Relaxed structures from a DFT study of the aqueous half-reaction [IrCl4(H2O)2] + e⁻ ⇌ [IrCl4(H2O)2]⁻

They can include metastable forms and fragments. Learned potentials proposed many of the starting structures.

A dissolved species (4 Cl, 4 H, 1 Ir and 2 O atoms, doublet), relaxed in B3LYP-D4 in a continuum of water:
11
pbc="F F F"
Ir 0.261 0.293 0.504
Cl 1.781 -0.466 2.025
Cl -0.137 2.241 1.702
Cl -1.526 -0.811 1.5
Cl 1.856 1.309 -0.841
O -1.133 0.986 -0.935
O 0.548 -1.464 -0.68
H 0.285 -2.292 -0.237
H -1.868 1.518 -0.577
H 1.466 -1.599 -0.978
H -1.532 0.284 -1.483

A dissolved species (4 Cl, 4 H, 1 Ir and 2 O atoms, doublet), relaxed in B3LYP-D4 in a continuum of water:
11
pbc="F F F"
Ir 0.124 0.547 0.315
Cl -1.362 1.47 -1.213
Cl -0.779 1.717 2.09
Cl 1.489 -0.745 1.68
Cl 1.736 2.129 -0.068
O 0.899 -0.571 -1.331
O -1.346 -0.948 0.673
H -1.436 -1.596 -0.051
H 1.503 -0.05 -1.894
H -2.241 -0.603 0.848
H 1.413 -1.351 -1.049

A dissolved species (4 Cl, 4 H, 1 Ir and 2 O atoms, doublet), relaxed in B3LYP-D4 in a continuum of water:
11
pbc="F F F"
Ir 0.341 0.511 -0.03
Cl -1.22 1.389 1.447
Cl 2.134 1.297 1.189
Cl 1.681 -0.714 -1.477
Cl 0.292 2.354 -1.404
O 0.386 -1.226 1.201
O -1.338 -0.243 -1.106
H -0.477 -1.485 1.573
H 0.992 -1.132 1.96
H -1.619 0.355 -1.825
H -1.174 -1.107 -1.529

A dissolved species (4 Cl, 4 H, 1 Ir and 2 O atoms, doublet), relaxed in B3LYP-D4 in a continuum of water:
11
pbc="F F F"
Ir 0.161 -0.126 -0.598
Cl -1.488 -1.7 -0.131
Cl 1.683 1.619 -0.732
Cl -0.745 0.362 -2.678
Cl 1.606 -1.667 -1.46
O -1.153 1.317 0.227
O 0.923 -0.498 1.363
H 0.53 -1.29 1.777
H -1.951 1.493 -0.306
H 1.889 -0.632 1.403
H -1.456 1.123 1.134

A dissolved species (4 Cl, 4 H, 1 Ir and 2 O atoms, doublet), relaxed in B3LYP-D4 in a continuum of water:
11
pbc="F F F"
Ir 0.468 -0.219 0.351
Cl 0.554 -1.948 1.84
Cl 0.1 1.388 1.982
Cl 2.766 0.088 0.397
Cl 0.574 -1.609 -1.511
O -1.658 -0.407 0.24
O 0.372 1.406 -1.011
H -0.319 1.336 -1.696
H -1.964 -1.208 -0.226
H 1.21 1.591 -1.474
H -2.104 -0.418 1.108

A dissolved species (4 Cl, 4 H, 1 Ir and 2 O atoms, doublet), relaxed in B3LYP-D4 in a continuum of water:
11
pbc="F F F"
Ir 0.134 0.331 0.624
Cl 0.385 2.112 -0.856
Cl 2.212 0.724 1.592
Cl -0.945 1.579 2.191
Cl -0.134 -1.666 1.779
O 1.122 -0.856 -0.826
O -1.765 -0.046 -0.283
H 2.068 -0.651 -0.944
H -1.955 -0.997 -0.384
H -1.841 0.335 -1.179
H 0.719 -0.863 -1.714

A dissolved species (4 Cl, 4 H, 1 Ir and 2 O atoms, doublet), relaxed in B3LYP-D4 in a continuum of water:
11
pbc="F F F"
Ir 0 -0.002 0
Cl -2.062 0.72 -0.834
Cl 0.484 2.179 0.69
Cl -0.485 -2.182 -0.692
Cl 2.061 -0.724 0.835
O -0.883 -0.39 1.83
O 0.888 0.383 -1.829
H -0.293 -0.873 2.44
H -1.145 0.421 2.308
H 0.318 0.9 -2.43
H 1.116 -0.431 -2.319

A dissolved species with 12 outer waters (4 Cl, 28 H, 1 Ir and 14 O atoms, doublet), relaxed in B3LYP-D4 in a continuum of water:
47
pbc="F F F"
Ir -1.051 1.056 -2.594
Cl -2.179 2.803 -1.469
Cl 0.739 2.474 -3.001
Cl 0.141 -0.735 -3.605
Cl -2.049 1.569 -4.6
O -0.264 0.459 -0.801
O -2.621 -0.227 -2.18
H -0.852 0.606 0.022
H 0.708 0.726 -0.579
H -2.379 -1.206 -2.093
H -3.185 0.007 -1.371
O 2.658 -2.654 0.186
H 2.814 -1.883 0.783
H 3.162 -2.454 -0.617
O -1.728 0.641 1.321
H -1.333 1.337 1.901
H -1.532 -0.22 1.766
O -0.236 2.423 2.728
H -0.557 3.113 3.328
H 0.134 2.891 1.933
O -2.109 -2.777 -1.854
H -1.847 -3.185 -2.694
H -1.295 -2.788 -1.294
O 0.703 3.471 0.405
H -0.065 3.398 -0.191
H 1.305 2.754 0.112
O -4.038 0.302 -0.051
H -3.292 0.498 0.568
H -4.441 -0.513 0.286
O -0.021 -2.297 -0.172
H -0.051 -1.366 -0.474
H 0.946 -2.508 -0.115
O 2.922 -0.435 1.81
H 2.212 -0.289 2.498
H 3.766 -0.246 2.248
O 0.907 -0.023 3.526
H 0.245 -0.672 3.199
H 0.532 0.855 3.295
O -0.919 -1.762 2.327
H -0.599 -2.094 1.447
H -1.517 -2.437 2.68
O 3.161 -0.01 -2.531
H 3.59 -0.859 -2.34
H 2.302 -0.253 -2.93
O 2.135 1.129 -0.263
H 2.465 0.597 0.507
H 2.615 0.782 -1.055
